Relaxed structures from a DFT study of the gas-phase reaction Mo(CO)5 + HOSiH2OSiH2OH → MoH(OSiH2OSiH2OH)(CO)5; second reactant: a molecular model of a pair of neighbouring silanols, surface modeled: silica

They can include metastable forms and fragments. Learned potentials proposed many of the starting structures.

A free molecule (5 C, 6 H, 1 Mo, 8 O and 2 Si atoms, singlet), relaxed in ωB97X-D3(BJ):
22
pbc="F F F"
Mo 0.921 0.237 1.049
C 2.48 1.501 1.345
O 3.352 2.221 1.501
C 2.395 -1.218 1.7
O 3.113 -2.022 2.031
C 0.208 0.399 2.997
O -0.196 0.497 4.053
C 1.468 -0.007 -0.943
O 1.795 -0.088 -2.026
C 0.194 2.008 0.635
O -0.164 3.094 0.408
H -0.603 0.945 0.444
O -0.152 -1.537 1.016
Si -1.015 -2.108 -0.207
H -0.137 -2.594 -1.316
H -1.914 -3.196 0.246
O -1.975 -0.934 -0.877
Si -2.043 -0.072 -2.256
H -1.374 -0.815 -3.347
H -3.468 0.215 -2.55
O -1.212 1.349 -2.119
H -1.673 2.125 -1.784

The reactants' complex (5 C, 6 H, 1 Mo, 8 O and 2 Si atoms, singlet), relaxed in ωB97X-D3(BJ):
22
pbc="F F F"
Mo -1.454 -0.121 0.099
C -2.981 -1.125 -0.612
O -3.877 -1.718 -1.028
C -0.541 -1.895 0.481
O -0.061 -2.92 0.676
C -2.452 1.637 -0.335
O -3.048 2.572 -0.604
C -0.692 -0.143 -1.798
O -0.346 -0.206 -2.887
C -2.351 -0.173 1.957
O -2.898 -0.242 2.957
O 0.309 1.11 1.037
H 0.835 0.488 1.566
Si 1.263 1.946 -0.051
H 2.141 2.866 0.704
H 0.346 2.654 -0.958
O 2.191 0.879 -0.867
Si 2.738 -0.628 -0.551
H 2.048 -1.629 -1.394
H 4.199 -0.652 -0.774
O 2.382 -0.894 1.05
H 2.248 -1.806 1.329
